Relaxed structures from a DFT study of Mo on Si's site at the Si core of the basal 90° Shockley partial in SiC (P63mc)

They can include metastable forms and reference structures, such as a clean host or a free molecule. Learned potentials proposed many of the starting structures, and made any amorphous part.

The defect in the dipole's cell (C448MoSi447, charge +1, net moment 1 μB), relaxed in r2SCAN:
896
Lattice="19.5527 -20.1928 -1.5565 17.7566 20.1928 1.5522 0 0 12.3107" pbc="T T T"
C 8.892 -5.503 -0.064
C 17.571 -17.969 -0.003
Si 19.365 -17.343 -0.002
C 19.448 -15.45 -0.006
Si 15.934 -14.798 -0.003
Si 21.239 -14.823 -0.009
C 15.966 -12.909 -0.007
C 21.28 -12.919 -0.013
Si 14.203 -12.277 -0.009
Si 19.509 -12.288 -0.011
Si 24.851 -12.309 -0.02
C 14.203 -10.405 -0.012
C 19.521 -10.395 -0.012
C 24.867 -10.394 -0.016
Si 12.429 -9.791 -0.014
Si 17.742 -9.767 -0.012
Si 23.087 -9.751 -0.014
Si 28.434 -9.766 -0.017
C 12.413 -7.918 -0.02
C 17.724 -7.874 -0.013
C 23.085 -7.835 -0.014
C 28.448 -7.833 -0.011
Si 8.885 -7.351 -0.036
Si 14.173 -7.284 -0.014
Si 19.493 -7.24 -0.013
Si 24.868 -7.19 -0.013
Si 30.248 -7.228 -0.008
C 14.133 -5.407 -0.012
C 19.443 -5.349 -0.014
C 24.851 -5.267 -0.014
C 30.285 -5.321 -0.002
Si 10.647 -4.887 -0.021
Si 5.411 -4.81 -0.021
Si 15.877 -4.749 -0.011
Si 21.207 -4.703 -0.017
Si 32.104 -4.713 0.001
Si 26.644 -4.598 0.016
C 10.655 -3.056 -0.011
C 5.492 -2.924 -0.018
C 15.777 -2.858 -0.005
C 21.091 -2.807 -0.023
C 32.202 -2.81 0.008
Si 13.99 -2.255 -0.001
Si 3.792 -2.237 0.014
Si 19.266 -2.196 -0.014
Si 30.433 -2.157 0.013
Si 24.682 -2.091 -0.029
C 13.785 -0.367 0.023
C 19.05 -0.312 -0.009
C 30.694 -0.262 0.01
C 36.005 -0.307 0.006
C 26.629 -2.618 0.054
C 4.054 -0.344 0.076
Si 5.932 0.244 0.125
Si 11.99 0.228 0.068
Si 27.29 0.541 0.396
Si 9.405 0.204 1.2
C 8.074 -3.026 1.362
Si 25.117 0.533 1.353
C 8.964 2.095 1.412
C 20.226 -17.98 1.541
Si 22.036 -17.361 1.541
C 22.114 -15.464 1.532
C 16.802 -15.435 1.535
Si 18.581 -14.808 1.532
Si 23.916 -14.85 1.523
C 13.322 -12.884 1.532
C 18.62 -12.912 1.529
C 23.951 -12.937 1.521
Si 16.854 -12.282 1.529
Si 22.176 -12.293 1.525
C 11.548 -10.41 1.526
C 16.859 -10.399 1.527
C 22.192 -10.391 1.525
C 27.54 -10.409 1.521
Si 9.772 -9.804 1.522
Si 15.084 -9.778 1.527
Si 20.409 -9.76 1.527
Si 25.762 -9.753 1.523
C 9.766 -7.941 1.51
C 15.065 -7.895 1.524
C 20.397 -7.858 1.526
C 25.767 -7.826 1.525
Si 11.531 -7.325 1.524
Si 16.827 -7.257 1.526
Si 22.173 -7.22 1.525
Si 27.554 -7.188 1.529
C 6.259 -5.453 1.516
C 11.512 -5.464 1.527
C 16.777 -5.372 1.527
C 22.131 -5.321 1.522
C 27.566 -5.259 1.538
Si 8.032 -4.875 1.456
Si 13.245 -4.788 1.527
Si 18.531 -4.726 1.525
Si 23.906 -4.664 1.519
Si 29.398 -4.668 1.539
C 2.892 -2.87 1.544
C 13.17 -2.898 1.537
C 18.417 -2.832 1.526
C 23.806 -2.763 1.502
Si 6.374 -2.356 1.527
Si 11.398 -2.311 1.523
Si 16.612 -2.217 1.535
Si 21.954 -2.17 1.512
Si 33.141 -2.185 1.549
C 21.714 -0.287 1.5
C 33.374 -0.291 1.535
Si 19.899 0.332 1.522
Si 35.169 0.332 1.544
C 14.379 2.177 1.546
C 19.719 2.223 1.532
C 24.914 2.379 1.528
Si 5.178 2.797 1.546
Si 10.749 2.756 1.513
Si 16.148 2.821 1.54
Si 21.456 2.873 1.529
C 5.244 4.699 1.536
C 10.684 4.658 1.529
C 16.064 4.712 1.538
C 21.389 4.756 1.537
Si 7.053 5.307 1.508
Si 12.466 5.313 1.536
Si 17.832 5.357 1.537
Si 23.135 5.421 1.546
C 7.075 7.23 1.526
C 12.442 7.223 1.539
C 17.796 7.251 1.539
C 23.113 7.294 1.544
C 28.422 7.323 1.545
Si 10.653 7.849 1.537
Si 16.01 7.868 1.54
Si 21.336 7.895 1.54
Si 26.648 7.922 1.546
C 10.659 9.768 1.542
C 16.008 9.762 1.543
C 21.327 9.771 1.54
C 26.643 9.78 1.536
Si 14.231 10.396 1.544
Si 19.557 10.399 1.542
Si 24.867 10.389 1.538
C 14.256 12.303 1.549
C 19.573 12.289 1.545
C 24.867 12.254 1.534
Si 16.045 12.925 1.549
Si 21.349 12.902 1.542
C 21.392 14.783 1.544
C 29.473 -2.768 1.55
Si 27.689 -2.077 1.619
C 11.155 -0.422 1.59
C 1.343 -0.317 1.559
C 16.393 -0.332 1.553
Si 3.151 0.303 1.572
Si 14.568 0.284 1.579
Si 29.955 0.385 1.585
C 3.348 2.195 1.555
C 30.078 2.282 1.574
Si 31.853 2.89 1.56
Si 26.653 3.008 1.603
C 31.915 4.774 1.553
C 26.656 4.857 1.573
Si 28.42 5.462 1.553
C 16.102 14.82 1.554
Si 17.898 15.448 1.553
C 18.009 17.345 1.561
Si 16.263 17.99 1.562
C 6.744 -0.521 1.76
C 28.189 -0.229 1.813
C 8.277 -0.526 2.472
Si 8.81 -2.356 2.905
Si 8.884 -7.337 3.044
C 8.881 -5.478 3.019
Si 10.62 -4.831 3.048
Si 24.692 -2.112 3.024
C 24.415 -0.229 2.956
Si 22.559 0.368 3.02
Si 7.938 2.719 2.972
C 7.95 4.642 3.026
C 17.57 -17.966 3.079
Si 19.363 -17.341 3.078
C 19.447 -15.448 3.073
Si 15.946 -14.782 3.074
Si 21.237 -14.821 3.069
C 15.974 -12.899 3.071
C 21.28 -12.919 3.065
Si 14.206 -12.278 3.072
Si 19.509 -12.287 3.068
Si 24.853 -12.311 3.058
C 14.206 -10.406 3.068
C 19.52 -10.395 3.066
C 24.867 -10.397 3.062
Si 12.431 -9.795 3.065
Si 17.742 -9.767 3.067
Si 23.085 -9.755 3.064
Si 28.434 -9.763 3.062
C 12.42 -7.928 3.059
C 17.723 -7.874 3.066
C 23.081 -7.841 3.064
C 28.446 -7.83 3.07
Si 14.175 -7.285 3.062
Si 19.493 -7.24 3.065
Si 24.862 -7.197 3.063
Si 30.241 -7.214 3.078
C 14.137 -5.408 3.062
C 19.443 -5.349 3.064
C 24.839 -5.281 3.059
C 30.271 -5.295 3.091
Si 5.412 -4.815 3.066
Si 15.877 -4.748 3.066
Si 21.207 -4.704 3.06
Si 32.099 -4.706 3.082
Si 26.629 -4.622 3.067
C 5.498 -2.938 3.074
C 10.577 -2.937 3.054
C 15.773 -2.855 3.071
C 21.095 -2.809 3.054
C 32.194 -2.809 3.093
C 26.58 -2.689 3.062
Si 3.787 -2.246 3.084
Si 13.981 -2.249 3.081
Si 19.271 -2.198 3.062
Si 30.428 -2.117 3.092
C 13.698 -0.368 3.135
C 3.97 -0.348 3.116
C 19.061 -0.313 3.06
C 30.832 -0.251 3.073
C 36.007 -0.305 3.093
Si 5.764 0.241 3.149
Si 0.506 0.321 3.104
Si 17.25 0.312 3.077
Si 32.577 0.357 3.085
C 6.064 2.132 3.069
C 11.659 2.119 3.084
C 17.067 2.204 3.075
C 22.349 2.251 3.064
C 32.707 2.251 3.093
C 27.523 2.387 3.148
Si 13.449 2.781 3.086
Si 18.818 2.845 3.069
Si 24.062 2.934 3.078
Si 34.483 2.869 3.089
Si 29.276 3.004 3.104
C 13.373 4.679 3.077
C 18.736 4.732 3.074
C 24.024 4.805 3.087
C 29.295 4.852 3.089
Si 9.755 5.277 3.063
Si 15.152 5.334 3.078
Si 20.492 5.379 3.074
Si 31.067 5.437 3.089
Si 25.771 5.461 3.1
C 9.756 7.206 3.074
C 15.12 7.236 3.079
C 20.459 7.266 3.077
C 25.764 7.321 3.088
Si 7.976 7.861 3.068
Si 13.332 7.855 3.08
Si 18.679 7.881 3.078
Si 23.988 7.915 3.082
Si 29.308 7.921 3.084
C 13.334 9.761 3.083
C 18.672 9.766 3.08
C 23.982 9.778 3.077
Si 11.556 10.409 3.084
Si 16.899 10.398 3.082
Si 22.21 10.397 3.079
C 11.577 12.329 3.092
C 16.922 12.295 3.087
C 22.218 12.275 3.08
Si 13.375 12.939 3.09
Si 18.702 12.918 3.085
Si 23.992 12.873 3.073
C 13.425 14.839 3.097
C 18.758 14.808 3.09
Si 20.543 15.429 3.087
Si 15.234 15.459 3.096
C 15.344 17.358 3.103
Si 18.915 17.979 3.101
Si 11.819 0.219 3.184
Si 27.882 0.583 3.466
Si 8.339 0.214 4.293
C 8.059 -3.006 4.495
Si 29.979 0.542 4.521
C 8.792 2.082 4.503
C 20.221 -17.979 4.618
Si 22.031 -17.358 4.617
C 22.113 -15.463 4.608
C 16.798 -15.437 4.614
Si 18.579 -14.81 4.613
Si 23.915 -14.849 4.599
C 13.318 -12.894 4.61
C 18.619 -12.914 4.609
C 23.95 -12.936 4.597
Si 16.854 -12.283 4.61
Si 22.176 -12.294 4.603
C 11.548 -10.412 4.604
C 16.859 -10.399 4.608
C 22.191 -10.392 4.603
C 27.539 -10.409 4.598
Si 9.773 -9.806 4.598
Si 15.084 -9.777 4.606
Si 20.409 -9.76 4.605
Si 25.761 -9.754 4.601
C 9.767 -7.944 4.583
C 15.064 -7.893 4.604
C 20.397 -7.858 4.604
C 25.764 -7.828 4.603
Si 11.53 -7.322 4.588
Si 16.826 -7.257 4.605
Si 22.173 -7.221 4.602
Si 27.548 -7.184 4.608
C 6.26 -5.459 4.598
C 11.51 -5.459 4.58
C 16.777 -5.372 4.605
C 22.133 -5.32 4.6
C 27.541 -5.248 4.618
Si 8.023 -4.866 4.555
Si 13.251 -4.799 4.601
Si 18.531 -4.726 4.603
Si 23.909 -4.665 4.597
Si 29.347 -4.613 4.613
C 2.894 -2.864 4.625
C 13.184 -2.919 4.609
C 18.418 -2.833 4.601
C 23.82 -2.755 4.585
C 29.341 -2.63 4.618
Si 11.417 -2.365 4.623
Si 6.378 -2.297 4.61
Si 16.614 -2.218 4.609
Si 21.958 -2.169 4.589
Si 33.14 -2.18 4.623
C 16.406 -0.332 4.613
C 21.719 -0.287 4.566
C 33.371 -0.287 4.635
Si 14.593 0.286 4.633
Si 19.898 0.332 4.591
Si 35.165 0.335 4.635
Si 25.098 0.405 4.555
C 3.362 2.19 4.64
C 14.394 2.179 4.618
C 19.716 2.222 4.606
C 24.945 2.298 4.612
C 30.138 2.394 4.637
Si 10.68 2.683 4.597
Si 5.198 2.783 4.63
Si 16.155 2.824 4.614
Si 21.453 2.872 4.602
Si 31.891 2.937 4.632
C 10.651 4.618 4.608
C 5.251 4.689 4.617
C 16.068 4.713 4.614
C 21.387 4.755 4.611
C 26.651 4.849 4.641
C 31.936 4.807 4.627
Si 7.06 5.294 4.588
Si 12.448 5.293 4.613
Si 17.834 5.358 4.613
Si 23.131 5.425 4.614
Si 28.419 5.455 4.633
C 7.078 7.223 4.604
C 12.433 7.213 4.616
C 17.797 7.252 4.616
C 23.111 7.297 4.617
C 28.421 7.319 4.625
Si 10.65 7.85 4.614
Si 16.011 7.869 4.617
Si 21.334 7.897 4.616
Si 26.648 7.923 4.624
C 10.657 9.768 4.619
C 16.008 9.763 4.62
C 21.326 9.771 4.617
C 26.643 9.779 4.614
Si 14.232 10.398 4.622
Si 19.556 10.399 4.62
Si 24.868 10.392 4.615
C 14.257 12.304 4.627
C 19.573 12.288 4.623
C 24.868 12.26 4.611
Si 16.046 12.926 4.627
Si 21.348 12.901 4.62
C 16.104 14.82 4.632
C 21.391 14.781 4.623
Si 17.899 15.45 4.631
C 18.011 17.348 4.64
Si 16.264 17.991 4.642
Si 27.382 -2.074 4.653
C 6.593 -0.401 4.69
C 1.356 -0.316 4.654
C 26.844 -0.239 4.742
Si 3.178 0.299 4.674
Si 26.65 2.999 4.651
C 11.025 -0.535 4.833
C 9.483 -0.555 5.511
Si 8.976 -2.386 5.969
Si 21.237 -14.824 6.149
C 15.964 -12.911 6.147
C 21.28 -12.92 6.144
Si 14.201 -12.281 6.149
Si 19.508 -12.289 6.147
Si 24.851 -12.309 6.136
C 14.203 -10.407 6.145
C 19.52 -10.396 6.145
C 24.866 -10.395 6.14
Si 12.429 -9.792 6.142
Si 17.742 -9.768 6.146
Si 23.084 -9.755 6.142
Si 28.434 -9.764 6.139
C 12.413 -7.918 6.136
C 17.724 -7.874 6.144
C 23.079 -7.842 6.142
C 28.445 -7.829 6.146
Si 8.885 -7.351 6.119
Si 14.173 -7.284 6.142
Si 19.493 -7.24 6.143
Si 24.859 -7.2 6.142
Si 30.241 -7.215 6.139
C 8.892 -5.503 6.092
C 14.134 -5.407 6.144
C 19.443 -5.349 6.142
C 24.833 -5.286 6.144
C 30.269 -5.295 6.137
Si 10.647 -4.887 6.135
Si 5.412 -4.81 6.135
Si 15.878 -4.749 6.144
Si 21.207 -4.703 6.138
Si 32.091 -4.698 6.148
C 10.655 -3.056 6.144
C 5.493 -2.924 6.138
C 15.778 -2.858 6.149
C 21.094 -2.807 6.131
C 32.171 -2.792 6.148
Si 19.267 -2.196 6.139
Si 30.391 -2.112 6.14
C 19.049 -0.312 6.134
C 24.281 -0.242 6.102
C 30.665 -0.22 6.121
Si 22.497 0.365 6.123
Si 32.503 0.367 6.149
C 11.686 2.12 6.139
C 22.335 2.255 6.139
Si 7.949 2.723 6.091
Si 13.461 2.793 6.149
Si 18.815 2.845 6.147
Si 24.045 2.951 6.132
C 7.954 4.645 6.125
C 24.018 4.815 6.147
Si 9.755 5.28 6.143
Si 20.491 5.38 6.15
Si 7.976 7.862 6.146
C 17.561 -17.97 6.158
Si 19.359 -17.344 6.157
C 19.445 -15.451 6.152
Si 15.93 -14.801 6.151
Si 26.62 -4.633 6.171
C 26.559 -2.705 6.219
Si 13.99 -2.255 6.154
Si 3.793 -2.236 6.17
Si 24.655 -2.115 6.155
C 13.785 -0.368 6.177
C 4.054 -0.344 6.232
C 35.999 -0.305 6.175
Si 11.99 0.228 6.223
Si 0.493 0.323 6.182
Si 17.235 0.311 6.154
C 6.095 2.142 6.186
C 17.062 2.204 6.154
C 32.692 2.252 6.171
C 27.487 2.369 6.201
Si 34.476 2.866 6.171
Si 29.26 2.955 6.177
C 13.379 4.686 6.152
C 18.734 4.731 6.151
C 29.282 4.819 6.173
Si 15.156 5.337 6.152
Si 31.058 5.423 6.166
Si 25.77 5.459 6.17
C 9.756 7.208 6.151
C 15.122 7.238 6.155
C 20.459 7.267 6.154
C 25.764 7.32 6.164
Si 13.332 7.855 6.154
Si 18.679 7.881 6.156
Si 23.988 7.914 6.156
Si 29.307 7.92 6.163
C 13.334 9.76 6.158
C 18.672 9.766 6.158
C 23.982 9.777 6.154
Si 11.557 10.408 6.159
Si 16.899 10.398 6.16
Si 22.21 10.396 6.156
C 11.579 12.326 6.164
C 16.922 12.296 6.165
C 22.218 12.274 6.158
Si 13.375 12.94 6.167
Si 18.703 12.919 6.163
Si 23.993 12.869 6.152
C 13.426 14.841 6.173
C 18.758 14.809 6.168
Si 20.543 15.432 6.166
Si 15.234 15.461 6.172
C 15.343 17.359 6.179
Si 18.917 17.98 6.182
Si 5.932 0.244 6.281
Si 27.215 0.553 6.38
Si 9.405 0.204 7.356
C 8.074 -3.026 7.517
Si 8.032 -4.875 7.612
C 28.168 -0.303 7.628
Si 25.042 0.556 7.617
C 8.965 2.095 7.567
C 20.223 -17.982 7.697
Si 22.034 -17.362 7.697
C 22.113 -15.465 7.688
C 16.789 -15.443 7.691
Si 23.915 -14.85 7.679
Si 18.573 -14.813 7.689
C 13.318 -12.898 7.688
C 18.616 -12.916 7.685
C 23.951 -12.937 7.677
Si 16.849 -12.288 7.686
Si 22.176 -12.294 7.682
C 11.548 -10.414 7.682
C 16.858 -10.403 7.684
C 22.192 -10.391 7.682
C 27.54 -10.409 7.677
Si 9.773 -9.806 7.678
Si 15.083 -9.78 7.683
Si 20.409 -9.761 7.683
Si 25.762 -9.754 7.679
C 9.767 -7.942 7.665
C 15.065 -7.896 7.68
C 20.397 -7.859 7.683
C 25.766 -7.826 7.681
Si 11.531 -7.325 7.68
Si 16.826 -7.258 7.682
Si 22.172 -7.221 7.681
Si 27.552 -7.189 7.69
C 6.259 -5.454 7.671
C 11.512 -5.464 7.683
C 16.777 -5.371 7.683
C 22.129 -5.323 7.68
C 27.563 -5.254 7.701
Si 13.245 -4.788 7.682
Si 18.531 -4.725 7.681
Si 23.902 -4.668 7.681
Si 29.399 -4.675 7.692
C 2.891 -2.87 7.7
C 13.17 -2.897 7.692
C 18.417 -2.831 7.68
C 23.793 -2.77 7.682
C 29.468 -2.776 7.698
Si 6.375 -2.356 7.682
Si 11.398 -2.311 7.679
Si 16.611 -2.216 7.689
Si 21.938 -2.167 7.676
Si 33.121 -2.183 7.694
Si 27.673 -2.133 7.681
C 11.156 -0.422 7.745
C 1.342 -0.317 7.716
C 16.392 -0.331 7.705
C 21.666 -0.287 7.655
C 33.319 -0.287 7.703
Si 3.151 0.303 7.729
Si 14.568 0.284 7.732
Si 19.873 0.333 7.674
Si 35.141 0.333 7.707
Si 29.908 0.4 7.705
C 3.348 2.195 7.712
C 14.378 2.177 7.7
C 19.712 2.225 7.684
C 30.063 2.279 7.717
C 24.884 2.403 7.688
Si 5.178 2.797 7.702
Si 10.749 2.756 7.668
Si 16.148 2.822 7.694
Si 21.448 2.878 7.679
Si 31.844 2.888 7.709
Si 26.625 3.014 7.728
C 5.244 4.699 7.692
C 10.684 4.658 7.684
C 16.064 4.712 7.692
C 21.386 4.759 7.689
C 31.909 4.77 7.706
C 26.652 4.857 7.716
Si 7.053 5.307 7.664
Si 12.466 5.313 7.692
Si 17.832 5.357 7.691
Si 23.132 5.423 7.691
Si 28.42 5.452 7.711
C 7.075 7.23 7.681
C 12.441 7.224 7.694
C 17.796 7.251 7.694
C 23.112 7.295 7.694
C 28.423 7.315 7.703
Si 10.652 7.849 7.691
Si 16.01 7.868 7.695
Si 21.335 7.896 7.694
Si 26.648 7.919 7.702
C 10.657 9.768 7.696
C 16.008 9.762 7.698
C 21.327 9.771 7.695
C 26.644 9.778 7.692
Si 14.231 10.397 7.699
Si 19.557 10.399 7.697
Si 24.867 10.388 7.693
C 14.256 12.303 7.703
C 19.574 12.289 7.701
C 24.868 12.253 7.689
Si 16.045 12.926 7.704
Si 21.349 12.902 7.698
C 16.102 14.821 7.709
C 21.392 14.783 7.7
Si 17.897 15.449 7.708
C 18.008 17.346 7.717
Si 16.26 17.992 7.718
C 6.745 -0.521 7.915
C 8.278 -0.526 8.627
Si 8.81 -2.356 9.06
C 24.27 -0.234 9.136
Si 7.938 2.719 9.127
C 17.559 -17.971 9.232
Si 19.357 -17.344 9.232
C 19.443 -15.451 9.227
Si 15.928 -14.803 9.23
Si 21.235 -14.823 9.225
C 15.964 -12.913 9.226
C 21.278 -12.92 9.221
Si 14.201 -12.284 9.226
Si 19.507 -12.289 9.223
Si 24.853 -12.311 9.213
C 14.204 -10.411 9.222
C 19.52 -10.396 9.222
C 24.868 -10.396 9.218
Si 12.431 -9.797 9.22
Si 17.741 -9.769 9.222
Si 23.088 -9.751 9.219
Si 28.434 -9.765 9.218
C 12.42 -7.929 9.214
C 17.723 -7.875 9.221
C 23.086 -7.834 9.22
C 28.447 -7.833 9.226
Si 8.884 -7.338 9.199
Si 14.175 -7.285 9.217
Si 19.492 -7.24 9.221
Si 24.871 -7.189 9.22
Si 30.247 -7.229 9.226
C 8.881 -5.479 9.174
C 14.136 -5.408 9.217
C 19.441 -5.349 9.22
C 24.854 -5.261 9.22
C 30.283 -5.322 9.233
Si 5.412 -4.816 9.221
Si 10.621 -4.831 9.203
Si 15.877 -4.747 9.222
Si 21.205 -4.704 9.218
Si 32.102 -4.713 9.232
Si 26.65 -4.599 9.238
C 5.498 -2.938 9.229
C 10.578 -2.937 9.209
C 15.773 -2.854 9.227
C 21.086 -2.809 9.214
C 32.194 -2.811 9.239
Si 3.787 -2.247 9.239
Si 13.981 -2.248 9.236
Si 19.263 -2.195 9.22
Si 30.425 -2.158 9.243
Si 24.672 -2.092 9.203
C 19.043 -0.311 9.217
C 35.995 -0.306 9.246
Si 17.241 0.312 9.233
Si 22.477 0.371 9.184
C 6.065 2.132 9.225
C 11.659 2.119 9.239
C 17.064 2.205 9.23
C 22.327 2.259 9.219
Si 13.449 2.781 9.241
Si 18.814 2.847 9.225
Si 34.462 2.86 9.247
Si 24.028 2.971 9.231
C 7.95 4.642 9.181
C 13.374 4.679 9.232
C 18.735 4.733 9.229
C 24.013 4.827 9.239
C 29.285 4.814 9.248
Si 9.755 5.277 9.219
Si 15.153 5.334 9.233
Si 20.491 5.381 9.229
Si 31.055 5.417 9.245
C 9.756 7.206 9.229
C 15.121 7.236 9.234
C 20.46 7.268 9.232
C 25.765 7.315 9.244
Si 7.976 7.861 9.224
Si 13.332 7.855 9.235
Si 18.679 7.881 9.233
Si 23.989 7.911 9.236
Si 29.307 7.916 9.241
C 13.334 9.761 9.237
C 18.672 9.767 9.236
C 23.983 9.775 9.232
Si 11.556 10.409 9.234
Si 16.899 10.398 9.237
Si 22.21 10.395 9.234
C 11.576 12.33 9.236
C 16.922 12.296 9.241
C 22.218 12.274 9.235
Si 13.373 12.941 9.24
Si 18.702 12.919 9.241
Si 23.992 12.872 9.228
C 13.421 14.844 9.243
C 18.757 14.808 9.245
Si 20.543 15.429 9.242
Si 15.23 15.463 9.246
C 26.642 -2.572 9.257
C 13.699 -0.367 9.29
C 3.972 -0.349 9.27
C 30.678 -0.264 9.263
Si 5.765 0.241 9.304
Si 11.819 0.219 9.34
Si 0.5 0.32 9.258
Si 32.496 0.351 9.254
C 32.671 2.239 9.252
C 27.488 2.373 9.27
Si 29.251 2.948 9.257
Si 25.772 5.453 9.256
C 15.331 17.364 9.252
Si 18.915 17.979 9.256
Mo 27.31 0.354 9.368
Si 8.339 0.214 10.449
Si 25.058 0.512 10.636
C 9.767 -7.944 10.738
Si 11.53 -7.323 10.743
C 11.51 -5.459 10.736
Si 8.023 -4.866 10.71
C 8.059 -3.006 10.65
C 23.819 -2.756 10.744
Si 21.948 -2.165 10.748
C 21.674 -0.286 10.73
C 8.793 2.082 10.658
Si 7.06 5.294 10.743
C 20.222 -17.979 10.769
Si 22.032 -17.359 10.77
C 22.113 -15.463 10.762
C 16.792 -15.442 10.768
Si 18.575 -14.813 10.767
Si 23.915 -14.848 10.753
C 13.318 -12.897 10.766
C 18.617 -12.916 10.763
C 23.951 -12.936 10.752
Si 16.85 -12.287 10.764
Si 22.176 -12.293 10.758
C 11.549 -10.413 10.758
C 16.858 -10.402 10.761
C 22.193 -10.389 10.758
C 27.539 -10.41 10.754
Si 9.773 -9.806 10.752
Si 15.083 -9.778 10.76
Si 20.41 -9.759 10.76
Si 25.762 -9.753 10.756
C 15.064 -7.893 10.758
C 20.399 -7.856 10.759
C 25.768 -7.823 10.759
Si 16.826 -7.257 10.759
Si 22.176 -7.217 10.758
Si 27.552 -7.183 10.765
C 6.26 -5.46 10.753
C 16.776 -5.371 10.76
C 22.136 -5.317 10.756
C 27.561 -5.237 10.777
Si 13.251 -4.799 10.756
Si 18.53 -4.725 10.759
Si 23.913 -4.658 10.756
Si 29.396 -4.67 10.773
C 2.893 -2.864 10.779
C 13.184 -2.919 10.764
C 18.415 -2.832 10.76
C 29.456 -2.759 10.784
Si 11.417 -2.365 10.779
Si 6.379 -2.297 10.765
Si 16.612 -2.217 10.766
Si 33.138 -2.189 10.778
C 6.594 -0.401 10.845
C 1.357 -0.317 10.804
C 16.404 -0.331 10.773
C 33.343 -0.294 10.781
Si 3.178 0.298 10.827
Si 14.593 0.286 10.791
Si 19.875 0.333 10.753
Si 35.15 0.331 10.783
Si 29.863 0.422 10.804
C 3.362 2.189 10.794
C 14.394 2.179 10.774
C 19.709 2.225 10.764
C 30.055 2.288 10.804
C 24.895 2.372 10.769
Si 10.68 2.683 10.752
Si 5.198 2.783 10.785
Si 16.155 2.825 10.77
Si 21.445 2.877 10.763
Si 31.838 2.888 10.792
Si 26.634 2.969 10.832
C 10.651 4.618 10.764
C 5.251 4.689 10.772
C 16.068 4.713 10.77
C 21.385 4.759 10.769
C 26.657 4.831 10.798
C 31.908 4.769 10.785
Si 12.449 5.293 10.769
Si 17.834 5.359 10.769
Si 23.128 5.431 10.776
Si 28.42 5.441 10.791
C 7.078 7.223 10.759
C 12.434 7.212 10.771
C 17.797 7.252 10.772
C 23.11 7.3 10.775
C 28.422 7.309 10.78
Si 10.651 7.85 10.768
Si 16.012 7.869 10.772
Si 21.334 7.898 10.773
Si 26.649 7.917 10.78
C 10.658 9.769 10.773
C 16.008 9.763 10.775
C 21.326 9.772 10.773
C 26.644 9.775 10.77
Si 14.231 10.398 10.776
Si 19.556 10.399 10.775
Si 24.868 10.389 10.77
C 14.255 12.305 10.779
C 19.573 12.288 10.778
C 24.869 12.257 10.766
Si 16.044 12.927 10.78
Si 21.348 12.901 10.776
C 16.101 14.822 10.784
C 21.391 14.781 10.778
Si 17.897 15.45 10.785
C 18.007 17.349 10.793
Si 16.257 17.991 10.793
Si 27.655 -2.105 10.861
C 11.025 -0.535 10.989
C 27.979 -0.226 11.111
C 9.483 -0.555 11.667
Si 8.976 -2.386 12.125
C 24.296 -0.234 12.189
Si 7.949 2.723 12.246
Si 0.497 0.321 12.33
Si 17.235 0.312 12.316
Si 22.508 0.365 12.252
Si 32.515 0.352 12.32
C 6.095 2.142 12.341
C 11.686 2.12 12.295
C 17.062 2.204 12.312
C 32.68 2.24 12.326
C 22.334 2.255 12.296
Si 13.461 2.793 12.305
Si 18.815 2.845 12.306
Si 34.468 2.861 12.324
Si 24.037 2.966 12.308
C 7.954 4.645 12.28
C 13.379 4.686 12.308
C 18.735 4.732 12.308
C 24.016 4.824 12.314
C 29.286 4.814 12.332
Si 9.756 5.28 12.298
Si 15.156 5.337 12.308
Si 20.492 5.38 12.309
Si 25.775 5.45 12.334
Si 31.054 5.418 12.325
C 9.757 7.209 12.306
C 15.122 7.238 12.31
C 20.459 7.267 12.312
C 25.766 7.314 12.319
Si 7.976 7.861 12.301
Si 13.333 7.854 12.309
Si 18.679 7.881 12.312
Si 23.989 7.911 12.315
Si 29.308 7.918 12.316
C 13.336 9.759 12.313
C 18.671 9.767 12.314
C 23.983 9.775 12.31
Si 11.558 10.404 12.314
Si 16.898 10.398 12.315
Si 22.21 10.395 12.312
C 11.581 12.32 12.32
C 16.921 12.296 12.319
C 22.218 12.273 12.313
Si 13.376 12.937 12.321
Si 18.702 12.919 12.318
Si 23.993 12.869 12.307
C 13.428 14.837 12.326
C 18.757 14.809 12.322
Si 20.543 15.432 12.32
Si 15.235 15.459 12.326
C 15.342 17.359 12.333
Si 18.916 17.98 12.335
C 27.491 2.374 12.393
Si 29.244 2.946 12.354
